Relaxed structures from a DFT study of these cases:
- the reaction O-H* + SiMe3(NMe2) → O-SiMe3* + HNMe2 (SiMe3(NMe2) = (dimethylamino)trimethylsilane) on TiN(111), with a full layer of O in the places of the next N, and H on one O in three
- (dimethylamino)trimethylsilane adsorbed on TiN(111), with a full layer of O in the places of the next N, and H on one O in three

They can include metastable forms and reference structures, such as a clean host or a free molecule. Learned potentials proposed many of the starting structures, and made any amorphous part.

A slab (C5H19N37O24SiTi48), relaxed in r2SCAN+rVV10 with the first 48 atoms held:
134
Lattice="10.3475 0 0 -5.1737 8.9612 0 0 0 30" pbc="T T F"
O 1.725 0 6
O 6.898 0 6
O -0.862 1.494 6
O 4.312 1.494 6
O 1.725 2.987 6
O 6.898 2.987 6
O -0.862 4.481 6
O 4.312 4.481 6
O -3.449 5.974 6
O 1.725 5.974 6
O -0.862 7.468 6
O 4.312 7.468 6
Ti 3.449 0 6.95
Ti 8.623 0 6.95
Ti 0.862 1.494 6.95
Ti 6.036 1.494 6.95
Ti -1.725 2.987 6.95
Ti 3.449 2.987 6.95
Ti 0.862 4.481 6.95
Ti 6.036 4.481 6.95
Ti -1.725 5.974 6.95
Ti 3.449 5.974 6.95
Ti -4.312 7.468 6.95
Ti 0.862 7.468 6.95
N 0 0 8.17
N 5.174 0 8.17
N 2.587 1.494 8.17
N 7.761 1.494 8.17
N 0 2.987 8.17
N 5.174 2.987 8.17
N -2.587 4.481 8.17
N 2.587 4.481 8.17
N 0 5.974 8.17
N 5.174 5.974 8.17
N -2.587 7.468 8.17
N 2.587 7.468 8.17
Ti 1.725 0 9.389
Ti 6.898 0 9.389
Ti -0.862 1.494 9.389
Ti 4.312 1.494 9.389
Ti 1.725 2.987 9.389
Ti 6.898 2.987 9.389
Ti -0.862 4.481 9.389
Ti 4.312 4.481 9.389
Ti -3.449 5.974 9.389
Ti 1.725 5.974 9.389
Ti -0.862 7.468 9.389
Ti 4.312 7.468 9.389
N 0.861 1.496 10.613
N 6.034 1.497 10.613
N -1.719 2.986 10.612
N 3.453 2.986 10.614
N 0.86 4.476 10.612
N 6.034 4.477 10.612
N -1.727 5.977 10.61
N 3.446 5.978 10.613
N -4.308 7.468 10.611
N 0.865 7.468 10.612
N -1.727 8.958 10.611
N 3.447 8.957 10.614
Ti 5.174 0.001 11.833
Ti 2.587 1.494 11.836
Ti 7.759 1.494 11.836
Ti 2.586 4.478 11.836
Ti 7.762 4.476 11.83
Ti 0 5.972 11.83
Ti 5.17 5.974 11.831
Ti -2.587 7.468 11.85
Ti 2.583 7.468 11.849
Ti 5.174 8.959 11.834
Ti 0.003 2.984 11.851
Ti 5.175 2.99 11.85
N -0.857 1.505 13.068
N 4.314 1.498 13.073
N 1.711 2.986 13.069
N 6.885 2.984 13.066
N -0.858 4.47 13.067
N 4.315 4.466 13.066
N -3.446 5.982 13.057
N 1.731 5.984 13.066
N -0.873 7.468 13.059
N 4.303 7.467 13.069
N 1.732 8.95 13.068
N -3.444 8.951 13.065
Ti 8.667 0.069 14.248
Ti 0.902 1.422 14.248
Ti 6.077 4.545 14.233
Ti 0.901 4.551 14.246
Ti -1.7 5.927 14.245
Ti 3.495 5.902 14.247
Ti 0.778 7.466 14.243
Ti 3.472 0.041 14.261
Ti 6.073 1.419 14.251
Ti 3.364 2.981 14.253
Ti 8.538 2.991 14.25
Ti 5.983 7.467 14.258
O 2.586 1.486 15.282
O 7.76 1.493 15.272
O -2.59 4.486 15.272
O 2.585 4.48 15.271
O -0.004 5.975 15.27
O 5.175 5.974 15.27
O 0.001 8.958 15.27
O 5.172 8.957 15.272
O -0.002 2.989 15.384
O 5.174 2.99 15.382
O -2.587 7.45 15.357
O 2.586 7.465 15.379
H -0.004 3.007 16.346
H 5.183 3.025 16.344
H 2.583 7.461 16.341
H -2.573 7.354 16.428
H -0.882 5.002 17.175
H 5.946 5.137 17.224
H 3.852 0.124 17.506
H 1.485 0.182 17.498
N -2.55 7.426 17.913
H -0.45 7.595 17.85
H 5.709 7.719 17.911
C -1.314 8.195 18.139
C -1.074 4.886 18.243
C -3.731 8.272 18.155
C 6.178 4.982 18.279
H -1.238 3.825 18.458
H 6.289 3.909 18.463
Si -2.588 5.846 18.747
H -0.183 5.204 18.789
H 5.328 5.334 18.869
H -1.214 8.506 19.186
H -3.78 8.615 19.197
C -2.557 6.139 20.597
H -3.414 6.726 20.935
H -1.647 6.652 20.918
H -2.592 5.181 21.123

A slab (C5H19N37O24SiTi48), relaxed in r2SCAN+rVV10 with the first 48 atoms held:
134
Lattice="10.3475 0 0 -5.1737 8.9612 0 0 0 30" pbc="T T F"
O 1.725 0 6
O 6.898 0 6
O -0.862 1.494 6
O 4.312 1.494 6
O 1.725 2.987 6
O 6.898 2.987 6
O -0.862 4.481 6
O 4.312 4.481 6
O -3.449 5.974 6
O 1.725 5.974 6
O -0.862 7.468 6
O 4.312 7.468 6
Ti 3.449 0 6.95
Ti 8.623 0 6.95
Ti 0.862 1.494 6.95
Ti 6.036 1.494 6.95
Ti -1.725 2.987 6.95
Ti 3.449 2.987 6.95
Ti 0.862 4.481 6.95
Ti 6.036 4.481 6.95
Ti -1.725 5.974 6.95
Ti 3.449 5.974 6.95
Ti -4.312 7.468 6.95
Ti 0.862 7.468 6.95
N 0 0 8.17
N 5.174 0 8.17
N 2.587 1.494 8.17
N 7.761 1.494 8.17
N 0 2.987 8.17
N 5.174 2.987 8.17
N -2.587 4.481 8.17
N 2.587 4.481 8.17
N 0 5.974 8.17
N 5.174 5.974 8.17
N -2.587 7.468 8.17
N 2.587 7.468 8.17
Ti 1.725 0 9.389
Ti 6.898 0 9.389
Ti -0.862 1.494 9.389
Ti 4.312 1.494 9.389
Ti 1.725 2.987 9.389
Ti 6.898 2.987 9.389
Ti -0.862 4.481 9.389
Ti 4.312 4.481 9.389
Ti -3.449 5.974 9.389
Ti 1.725 5.974 9.389
Ti -0.862 7.468 9.389
Ti 4.312 7.468 9.389
N 0.86 1.496 10.612
N 6.034 1.498 10.613
N -1.72 2.987 10.614
N 3.454 2.987 10.613
N 0.86 4.475 10.613
N 6.035 4.477 10.612
N -1.727 5.976 10.612
N 3.447 5.977 10.614
N -4.308 7.467 10.611
N 0.865 7.467 10.612
N -1.726 8.957 10.61
N 3.446 8.957 10.612
Ti 5.175 -0.001 11.831
Ti 2.587 1.494 11.831
Ti 7.759 1.493 11.836
Ti 2.587 4.478 11.836
Ti 7.761 4.478 11.836
Ti 0 5.971 11.833
Ti 5.171 5.973 11.834
Ti -2.587 7.466 11.85
Ti 2.583 7.468 11.849
Ti 5.17 8.959 11.831
Ti 0.002 2.984 11.851
Ti 5.177 2.991 11.851
N -0.86 1.505 13.066
N 4.316 1.501 13.066
N 1.712 2.989 13.066
N 6.885 2.986 13.07
N -0.86 4.473 13.073
N 4.317 4.466 13.069
N -3.445 5.981 13.065
N 1.732 5.982 13.068
N -0.873 7.465 13.059
N 4.302 7.466 13.069
N -3.446 8.95 13.056
N 1.732 8.948 13.067
Ti 3.473 0.044 14.245
Ti 8.668 0.069 14.248
Ti 0.903 1.426 14.232
Ti 6.075 1.42 14.244
Ti 6.076 4.548 14.25
Ti 3.493 5.901 14.247
Ti 0.779 7.466 14.242
Ti 3.364 2.979 14.25
Ti 8.538 2.991 14.253
Ti 0.899 4.551 14.252
Ti -1.701 5.93 14.261
Ti 5.983 7.466 14.258
O 2.586 1.483 15.272
O 7.76 1.489 15.271
O -2.588 4.484 15.282
O 2.586 4.476 15.272
O 0.001 5.974 15.271
O 5.173 5.974 15.272
O -0.005 8.954 15.269
O 5.175 8.957 15.271
O 0 2.981 15.383
O 5.172 2.98 15.385
O -2.587 7.481 15.356
O 2.585 7.466 15.38
H 0.008 2.943 16.345
H 5.171 2.955 16.347
H 2.578 7.468 16.341
H -2.575 7.582 16.427
H 0.787 0.847 17.213
H 4.369 0.905 17.193
H -1.36 5.836 17.511
H 6.614 5.823 17.486
H -0.463 7.309 17.866
H 5.693 7.264 17.907
N -2.561 7.515 17.911
C -3.758 6.692 18.149
C -1.341 6.725 18.146
C 4.132 1.071 18.245
C 1.031 1.026 18.263
H 1.17 2.1 18.415
H 3.962 2.141 18.402
Si 2.597 0.138 18.739
H 4.998 0.778 18.842
H 0.179 0.71 18.869
H 6.533 6.344 19.188
H -1.255 6.409 19.193
C -2.559 8.811 20.59
H -3.438 8.258 20.929
H -1.67 8.266 20.914
H 2.614 0.81 21.113

A slab (C5H19N37O24SiTi48), relaxed in r2SCAN+rVV10 with the first 48 atoms held:
134
Lattice="10.3475 0 0 -5.1737 8.9612 0 0 0 30" pbc="T T F"
O 1.725 0 6
O 6.898 0 6
O -0.862 1.494 6
O 4.312 1.494 6
O 1.725 2.987 6
O 6.898 2.987 6
O -0.862 4.481 6
O 4.312 4.481 6
O -3.449 5.974 6
O 1.725 5.974 6
O -0.862 7.468 6
O 4.312 7.468 6
Ti 3.449 0 6.95
Ti 8.623 0 6.95
Ti 0.862 1.494 6.95
Ti 6.036 1.494 6.95
Ti -1.725 2.987 6.95
Ti 3.449 2.987 6.95
Ti 0.862 4.481 6.95
Ti 6.036 4.481 6.95
Ti -1.725 5.974 6.95
Ti 3.449 5.974 6.95
Ti -4.312 7.468 6.95
Ti 0.862 7.468 6.95
N 0 0 8.17
N 5.174 0 8.17
N 2.587 1.494 8.17
N 7.761 1.494 8.17
N 0 2.987 8.17
N 5.174 2.987 8.17
N -2.587 4.481 8.17
N 2.587 4.481 8.17
N 0 5.974 8.17
N 5.174 5.974 8.17
N -2.587 7.468 8.17
N 2.587 7.468 8.17
Ti 1.725 0 9.389
Ti 6.898 0 9.389
Ti -0.862 1.494 9.389
Ti 4.312 1.494 9.389
Ti 1.725 2.987 9.389
Ti 6.898 2.987 9.389
Ti -0.862 4.481 9.389
Ti 4.312 4.481 9.389
Ti -3.449 5.974 9.389
Ti 1.725 5.974 9.389
Ti -0.862 7.468 9.389
Ti 4.312 7.468 9.389
N 0.86 1.497 10.613
N 6.034 1.497 10.613
N -1.72 2.987 10.613
N 3.453 2.986 10.612
N 0.859 4.476 10.613
N 6.034 4.477 10.611
N -1.727 5.977 10.612
N 3.447 5.977 10.613
N -4.308 7.467 10.613
N 0.866 7.467 10.612
N -1.727 8.958 10.612
N 3.447 8.957 10.611
Ti 2.585 1.493 11.834
Ti 7.761 1.491 11.834
Ti 2.586 4.478 11.833
Ti 7.76 4.477 11.833
Ti -0.002 5.972 11.831
Ti 5.173 5.974 11.833
Ti 0 8.96 11.831
Ti 5.173 8.959 11.834
Ti 0.001 2.987 11.854
Ti 5.174 2.988 11.852
Ti -2.587 7.468 11.851
Ti 2.588 7.468 11.851
N -0.856 1.501 13.069
N 4.315 1.503 13.065
N 1.712 2.986 13.069
N 6.886 2.986 13.066
N -0.857 4.468 13.068
N 4.317 4.469 13.067
N -3.444 5.983 13.067
N 1.73 5.982 13.064
N -0.876 7.466 13.065
N 4.299 7.467 13.068
N -3.444 8.949 13.068
N 1.732 8.95 13.064
Ti 3.488 0.07 14.25
Ti 6.074 1.425 14.239
Ti 8.539 2.982 14.25
Ti 0.901 4.551 14.249
Ti -1.685 5.901 14.249
Ti 3.49 5.903 14.248
Ti 0.78 7.466 14.243
Ti 8.662 0.068 14.251
Ti 0.904 1.421 14.251
Ti 3.368 2.988 14.25
Ti 6.077 4.55 14.251
Ti 5.954 7.467 14.254
O 2.589 1.49 15.275
O 7.754 1.488 15.276
O 2.584 4.48 15.27
O 7.76 4.478 15.268
O -0.001 5.977 15.272
O 5.172 5.971 15.268
O 0.002 8.957 15.27
O 5.171 8.959 15.272
O -0.002 2.986 15.382
O 5.174 2.993 15.366
O -2.589 7.461 15.371
O 2.585 7.462 15.37
H -0.004 2.99 16.344
H 5.185 2.959 16.332
H 2.563 7.445 16.334
H -2.537 7.465 16.336
H 5.859 1.445 17.41
H -0.767 7.671 17.385
H 2.229 8.919 17.833
H 4.311 2.094 17.991
H -2.201 8.524 18.014
H 2.195 7.156 18.162
C 5.281 1.693 18.304
C -1.294 7.975 18.295
C 2.316 8.161 18.615
H -1.588 7.078 18.845
H 5.818 2.455 18.872
H 3.34 8.207 19.006
Si 4.986 0.143 19.307
N 1.352 8.391 19.669
H 1.298 6.381 20.382
H 3.24 1.163 20.702
C 1.482 7.41 20.73
C 4.128 0.561 20.912
H 2.495 7.436 21.149
H 0.784 7.625 21.539
H -1.38 8.635 21.453
H 4.775 1.141 21.574

A slab (C5H19N37O24SiTi48), relaxed in r2SCAN+rVV10 with the first 48 atoms held:
134
Lattice="10.3475 0 0 -5.1737 8.9612 0 0 0 30" pbc="T T F"
O 1.725 0 6
O 6.898 0 6
O -0.862 1.494 6
O 4.312 1.494 6
O 1.725 2.987 6
O 6.898 2.987 6
O -0.862 4.481 6
O 4.312 4.481 6
O -3.449 5.974 6
O 1.725 5.974 6
O -0.862 7.468 6
O 4.312 7.468 6
Ti 3.449 0 6.95
Ti 8.623 0 6.95
Ti 0.862 1.494 6.95
Ti 6.036 1.494 6.95
Ti -1.725 2.987 6.95
Ti 3.449 2.987 6.95
Ti 0.862 4.481 6.95
Ti 6.036 4.481 6.95
Ti -1.725 5.974 6.95
Ti 3.449 5.974 6.95
Ti -4.312 7.468 6.95
Ti 0.862 7.468 6.95
N 0 0 8.17
N 5.174 0 8.17
N 2.587 1.494 8.17
N 7.761 1.494 8.17
N 0 2.987 8.17
N 5.174 2.987 8.17
N -2.587 4.481 8.17
N 2.587 4.481 8.17
N 0 5.974 8.17
N 5.174 5.974 8.17
N -2.587 7.468 8.17
N 2.587 7.468 8.17
Ti 1.725 0 9.389
Ti 6.898 0 9.389
Ti -0.862 1.494 9.389
Ti 4.312 1.494 9.389
Ti 1.725 2.987 9.389
Ti 6.898 2.987 9.389
Ti -0.862 4.481 9.389
Ti 4.312 4.481 9.389
Ti -3.449 5.974 9.389
Ti 1.725 5.974 9.389
Ti -0.862 7.468 9.389
Ti 4.312 7.468 9.389
N 0.86 1.497 10.612
N 6.034 1.497 10.613
N -1.72 2.987 10.613
N 3.453 2.987 10.612
N 0.86 4.476 10.612
N 6.033 4.477 10.611
N -1.727 5.977 10.611
N 3.447 5.978 10.613
N -4.307 7.467 10.613
N 0.867 7.467 10.612
N -1.727 8.957 10.612
N 3.447 8.957 10.611
Ti 2.585 1.494 11.833
Ti 7.76 1.492 11.834
Ti 2.586 4.479 11.833
Ti 7.759 4.478 11.833
Ti -0.001 5.974 11.832
Ti 5.172 5.974 11.834
Ti 0.001 8.96 11.832
Ti 5.173 8.959 11.833
Ti 0.001 2.987 11.852
Ti 5.174 2.988 11.85
Ti -2.586 7.467 11.851
Ti 2.587 7.468 11.851
N -0.856 1.502 13.068
N 4.316 1.503 13.066
N 1.711 2.986 13.068
N 6.885 2.986 13.067
N -0.856 4.468 13.067
N 4.317 4.47 13.068
N -3.444 5.983 13.067
N 1.73 5.982 13.067
N -0.875 7.466 13.065
N 4.299 7.466 13.069
N -3.445 8.949 13.066
N 1.731 8.95 13.067
Ti 3.485 0.065 14.244
Ti 0.903 1.42 14.249
Ti 6.074 1.423 14.247
Ti 3.367 2.987 14.249
Ti 8.541 2.984 14.249
Ti -1.685 5.903 14.248
Ti 0.782 7.465 14.243
Ti 8.663 0.066 14.25
Ti 6.078 4.55 14.251
Ti 0.901 4.551 14.251
Ti 3.489 5.903 14.252
Ti 5.956 7.466 14.254
O 2.587 1.488 15.267
O 7.76 1.49 15.266
O 2.585 4.478 15.268
O 7.761 4.478 15.268
O -0.002 5.975 15.27
O 5.173 5.971 15.269
O -0.005 8.959 15.272
O 5.172 8.96 15.27
O 0 2.985 15.381
O 5.175 2.99 15.379
O -2.587 7.463 15.374
O 2.585 7.465 15.381
H 0.001 2.99 16.344
H 5.15 2.999 16.343
H -2.538 7.457 16.339
H 2.582 7.476 16.345
H 6.376 0.055 17.323
H 4.007 1.688 17.357
H -0.832 7.754 17.461
H 7.307 1.406 17.962
C 6.995 0.37 18.166
H 2.742 8.726 18.177
H -2.397 7.996 18.289
C 3.991 1.888 18.432
C -1.32 7.846 18.436
H 2.96 2.162 18.673
H 4.621 2.754 18.659
H -1.179 6.906 18.974
N 6.278 0.233 19.418
Si 4.55 0.355 19.365
C 7.061 0.698 20.542
H 7.327 1.765 20.462
H 8.001 0.136 20.606
H 2.801 0.331 21.091
C 3.893 0.383 21.112
H 6.525 0.552 21.479
H 4.164 1.298 21.643
H -0.921 8.494 21.694

A slab (C5H19N37O24SiTi48), relaxed in r2SCAN+rVV10 with the first 48 atoms held:
134
Lattice="10.3475 0 0 -5.1737 8.9612 0 0 0 30" pbc="T T F"
O 1.725 0 6
O 6.898 0 6
O -0.862 1.494 6
O 4.312 1.494 6
O 1.725 2.987 6
O 6.898 2.987 6
O -0.862 4.481 6
O 4.312 4.481 6
O -3.449 5.974 6
O 1.725 5.974 6
O -0.862 7.468 6
O 4.312 7.468 6
Ti 3.449 0 6.95
Ti 8.623 0 6.95
Ti 0.862 1.494 6.95
Ti 6.036 1.494 6.95
Ti -1.725 2.987 6.95
Ti 3.449 2.987 6.95
Ti 0.862 4.481 6.95
Ti 6.036 4.481 6.95
Ti -1.725 5.974 6.95
Ti 3.449 5.974 6.95
Ti -4.312 7.468 6.95
Ti 0.862 7.468 6.95
N 0 0 8.17
N 5.174 0 8.17
N 2.587 1.494 8.17
N 7.761 1.494 8.17
N 0 2.987 8.17
N 5.174 2.987 8.17
N -2.587 4.481 8.17
N 2.587 4.481 8.17
N 0 5.974 8.17
N 5.174 5.974 8.17
N -2.587 7.468 8.17
N 2.587 7.468 8.17
Ti 1.725 0 9.389
Ti 6.898 0 9.389
Ti -0.862 1.494 9.389
Ti 4.312 1.494 9.389
Ti 1.725 2.987 9.389
Ti 6.898 2.987 9.389
Ti -0.862 4.481 9.389
Ti 4.312 4.481 9.389
Ti -3.449 5.974 9.389
Ti 1.725 5.974 9.389
Ti -0.862 7.468 9.389
Ti 4.312 7.468 9.389
N 0.86 1.496 10.612
N 6.034 1.497 10.614
N -1.72 2.986 10.613
N 3.454 2.987 10.613
N 0.86 4.477 10.613
N 6.035 4.477 10.612
N -1.726 5.976 10.612
N 3.446 5.978 10.613
N -4.308 7.467 10.611
N 0.865 7.467 10.613
N -1.726 8.957 10.611
N 3.446 8.956 10.612
Ti 5.173 -0.001 11.834
Ti 2.588 1.494 11.831
Ti 7.761 1.492 11.836
Ti 5.176 2.99 11.849
Ti -2.585 4.476 11.834
Ti 2.586 4.479 11.837
Ti -0.001 5.971 11.837
Ti 5.17 5.973 11.831
Ti -2.586 7.467 11.85
Ti 5.171 8.959 11.831
Ti 0.003 2.984 11.851
Ti 2.582 7.468 11.851
N -0.859 1.504 13.066
N 4.315 1.499 13.069
N 1.711 2.989 13.066
N 6.885 2.984 13.068
N -0.859 4.473 13.073
N 4.317 4.466 13.067
N -3.444 5.98 13.059
N 1.73 5.983 13.069
N -0.873 7.467 13.064
N 4.3 7.467 13.066
N 1.732 8.948 13.069
N -3.443 8.952 13.056
Ti 0.899 1.423 14.232
Ti 6.076 1.417 14.247
Ti 3.364 2.981 14.247
Ti 6.077 4.55 14.244
Ti 3.491 5.902 14.244
Ti 0.78 7.466 14.248
Ti 5.983 7.468 14.245
Ti 3.475 0.043 14.259
Ti 8.67 0.067 14.252
Ti 8.54 2.99 14.251
Ti 0.899 4.554 14.255
Ti -1.7 5.93 14.26
O 5.171 -0.001 15.272
O 2.587 1.488 15.271
O 7.761 1.49 15.272
O 2.587 4.477 15.27
O 7.757 4.477 15.271
O -0.005 5.975 15.283
O 5.178 5.973 15.27
O -5.168 8.956 15.272
O 0.003 2.982 15.383
O 5.173 2.985 15.38
O -2.602 7.473 15.357
O 2.589 7.464 15.384
H 0.029 2.949 16.345
H 5.172 2.987 16.341
H 2.604 7.451 16.347
H -2.692 7.508 16.427
H 1.464 1.23 17.219
H 4.793 7.142 17.189
H -1.793 5.575 17.506
H -0.585 7.617 17.49
H 3.808 0.178 17.908
H 6.832 5.542 17.866
N -2.638 7.458 17.914
C -2.568 6.005 18.144
C 4.772 7.413 18.246
C -1.323 8.077 18.151
C 1.198 1.107 18.271
H 0.203 1.53 18.436
H 3.93 8.091 18.418
Si -3.997 8.267 18.745
H 4.596 6.506 18.829
H 1.909 1.681 18.87
H -2.337 5.77 19.19
H -0.995 7.952 19.191
C -3.756 8.104 20.595
H -3.739 7.061 20.919
H -2.832 8.579 20.933
H -4.582 8.593 21.119

A slab (C5H19N37O24SiTi48), relaxed in r2SCAN+rVV10 with the first 48 atoms held:
134
Lattice="10.3475 0 0 -5.1737 8.9612 0 0 0 30" pbc="T T F"
O 1.725 0 6
O 6.898 0 6
O -0.862 1.494 6
O 4.312 1.494 6
O 1.725 2.987 6
O 6.898 2.987 6
O -0.862 4.481 6
O 4.312 4.481 6
O -3.449 5.974 6
O 1.725 5.974 6
O -0.862 7.468 6
O 4.312 7.468 6
Ti 3.449 0 6.95
Ti 8.623 0 6.95
Ti 0.862 1.494 6.95
Ti 6.036 1.494 6.95
Ti -1.725 2.987 6.95
Ti 3.449 2.987 6.95
Ti 0.862 4.481 6.95
Ti 6.036 4.481 6.95
Ti -1.725 5.974 6.95
Ti 3.449 5.974 6.95
Ti -4.312 7.468 6.95
Ti 0.862 7.468 6.95
N 0 0 8.17
N 5.174 0 8.17
N 2.587 1.494 8.17
N 7.761 1.494 8.17
N 0 2.987 8.17
N 5.174 2.987 8.17
N -2.587 4.481 8.17
N 2.587 4.481 8.17
N 0 5.974 8.17
N 5.174 5.974 8.17
N -2.587 7.468 8.17
N 2.587 7.468 8.17
Ti 1.725 0 9.389
Ti 6.898 0 9.389
Ti -0.862 1.494 9.389
Ti 4.312 1.494 9.389
Ti 1.725 2.987 9.389
Ti 6.898 2.987 9.389
Ti -0.862 4.481 9.389
Ti 4.312 4.481 9.389
Ti -3.449 5.974 9.389
Ti 1.725 5.974 9.389
Ti -0.862 7.468 9.389
Ti 4.312 7.468 9.389
N 0.86 1.497 10.612
N 6.034 1.497 10.613
N -1.72 2.987 10.613
N 3.453 2.986 10.612
N 0.86 4.476 10.613
N 6.033 4.476 10.611
N -1.727 5.977 10.612
N 3.447 5.978 10.613
N -4.308 7.467 10.612
N 0.866 7.467 10.612
N -1.727 8.957 10.612
N 3.446 8.957 10.611
Ti 2.584 1.493 11.834
Ti 7.76 1.492 11.834
Ti 2.588 4.478 11.833
Ti 7.758 4.478 11.833
Ti -0.001 5.973 11.832
Ti 5.172 5.973 11.834
Ti 0 8.959 11.834
Ti 5.173 8.959 11.832
Ti 0.001 2.987 11.852
Ti 5.174 2.988 11.851
Ti -2.587 7.467 11.85
Ti 2.588 7.468 11.85
N -0.856 1.502 13.068
N 4.316 1.502 13.068
N 1.712 2.986 13.068
N 6.886 2.985 13.067
N -0.857 4.468 13.066
N 4.317 4.469 13.068
N -3.444 5.982 13.065
N 1.73 5.983 13.067
N -0.875 7.468 13.067
N 4.297 7.467 13.067
N 1.731 8.949 13.068
N -3.443 8.95 13.066
Ti 0.903 1.42 14.25
Ti 6.076 1.421 14.249
Ti 8.541 2.985 14.25
Ti 0.902 4.549 14.25
Ti 6.077 4.548 14.247
Ti -1.685 5.905 14.244
Ti 3.49 5.903 14.25
Ti 0.779 7.465 14.249
Ti 5.958 7.468 14.243
Ti 3.488 0.068 14.253
Ti 8.663 0.068 14.251
Ti 3.367 2.986 14.251
O 2.585 1.49 15.271
O 7.759 1.492 15.269
O 2.586 4.479 15.268
O 7.759 4.479 15.269
O 0 5.971 15.264
O 5.174 5.973 15.27
O -0.002 8.958 15.27
O 5.171 8.96 15.264
O -0.001 2.986 15.382
O 5.172 2.983 15.376
O -2.59 7.464 15.376
O 2.587 7.466 15.383
H 0.001 2.989 16.345
H 5.189 2.979 16.339
H -2.591 7.448 16.341
H 2.58 7.466 16.346
H -1.808 5.554 17.388
H 5.67 7.217 17.383
H 5.472 4.979 17.535
H 6.486 3.568 17.899
H -1.088 7.035 18.035
H -3.753 8.55 18.073
C 5.741 4.269 18.32
C -1.622 6.119 18.307
C -4.29 7.627 18.319
H 4.841 3.691 18.576
H -0.929 5.522 18.909
H 5.195 7.911 18.928
Si -3.209 6.428 19.263
N 6.244 4.957 19.493
H 7.396 3.327 20.248
C 6.598 4.027 20.547
H 5.727 3.423 20.827
H -2.366 8.144 20.809
C -2.789 7.144 20.936
H 6.931 4.561 21.437
H -2.051 6.548 21.475
H -3.677 7.239 21.565

A slab (C3H12N36O24SiTi48), relaxed in r2SCAN+rVV10 with the first 48 atoms held:
124
Lattice="10.3475 0 0 -5.1737 8.9612 0 0 0 30" pbc="T T F"
O 1.725 0 6
O 6.898 0 6
O -0.862 1.494 6
O 4.311 1.494 6
O 1.725 2.987 6
O 6.898 2.987 6
O -0.862 4.481 6
O 4.311 4.481 6
O -3.449 5.974 6
O 1.725 5.974 6
O -0.862 7.468 6
O 4.312 7.468 6
Ti 3.449 0 6.95
Ti 8.623 0 6.95
Ti 0.862 1.494 6.95
Ti 6.036 1.494 6.95
Ti -1.725 2.987 6.95
Ti 3.449 2.987 6.95
Ti 0.862 4.481 6.95
Ti 6.036 4.481 6.95
Ti -1.725 5.974 6.95
Ti 3.449 5.974 6.95
Ti -4.311 7.468 6.95
Ti 0.862 7.468 6.95
N 0 0 8.169
N 5.174 0 8.169
N 2.587 1.494 8.169
N 7.761 1.494 8.169
N 0 2.987 8.169
N 5.174 2.987 8.169
N -2.587 4.481 8.169
N 2.587 4.481 8.169
N 0 5.974 8.169
N 5.174 5.974 8.169
N -2.587 7.468 8.169
N 2.587 7.468 8.169
Ti 1.725 0 9.389
Ti 6.898 0 9.389
Ti -0.862 1.494 9.389
Ti 4.311 1.494 9.389
Ti 1.725 2.987 9.389
Ti 6.898 2.987 9.389
Ti -0.862 4.481 9.389
Ti 4.311 4.481 9.389
Ti -3.449 5.974 9.389
Ti 1.725 5.974 9.389
Ti -0.862 7.468 9.389
Ti 4.312 7.468 9.389
N 8.62 0.001 10.612
N 0.862 1.499 10.61
N 6.04 1.491 10.614
N -1.72 2.985 10.614
N 3.458 2.984 10.611
N 0.86 4.479 10.613
N 6.032 4.478 10.613
N -1.734 5.975 10.613
N 3.447 5.978 10.609
N 0.862 7.465 10.609
N 6.033 7.471 10.612
N -1.726 8.955 10.613
Ti -0.005 0.012 11.84
Ti 2.586 1.492 11.833
Ti 7.762 1.504 11.832
Ti 5.193 2.97 11.849
Ti 2.592 4.47 11.813
Ti 7.755 4.469 11.85
Ti -0.017 5.976 11.818
Ti 5.174 5.973 11.831
Ti -2.601 7.466 11.839
Ti 0.001 8.96 11.836
Ti -0.001 2.986 11.858
Ti 2.581 7.473 11.853
N 4.315 1.505 13.058
N 9.478 1.491 13.083
N 1.707 2.983 13.057
N 6.886 2.985 13.075
N -0.859 4.468 13.06
N 4.308 4.486 13.066
N -3.439 5.987 13.067
N 1.729 5.982 13.052
N -0.857 7.465 13.073
N 4.304 7.456 13.053
N -3.437 8.947 13.065
N 1.726 8.957 13.064
Ti 3.496 0.065 14.246
Ti 0.906 1.417 14.244
Ti 6.034 1.434 14.214
Ti 3.362 2.998 14.229
Ti 8.571 3.007 14.222
Ti 0.908 4.549 14.224
Ti 6.076 4.551 14.241
Ti -1.685 5.898 14.249
Ti 5.961 7.47 14.247
Ti 3.457 5.974 14.325
Ti 0.849 7.466 14.32
Ti 3.484 8.922 14.252
O 2.574 7.456 15.234
O 0.003 0.005 15.273
O 2.594 1.495 15.261
O 0.023 2.999 15.346
O 5.152 2.998 15.346
O 2.591 4.482 15.255
O 7.757 4.477 15.278
O 0 5.973 15.262
O 5.168 5.968 15.267
O 0.001 8.95 15.278
O -2.586 7.465 15.38
O 7.754 1.475 15.526
H 0.036 3.041 16.309
H 5.109 2.989 16.308
H -2.588 7.465 16.343
Si 7.753 1.382 17.225
H 3.92 8.262 17.426
H 5.255 1.34 17.468
H -1.437 3.59 17.542
H 2.205 7.923 17.649
C 6.09 1.862 17.94
H -0.331 2.212 17.905
H 5.923 2.945 17.946
C 2.993 8.648 17.851
C -1.36 2.583 17.961
H 3.12 8.731 18.936
H 6.1 1.558 18.992
H 8.761 2.665 19.028
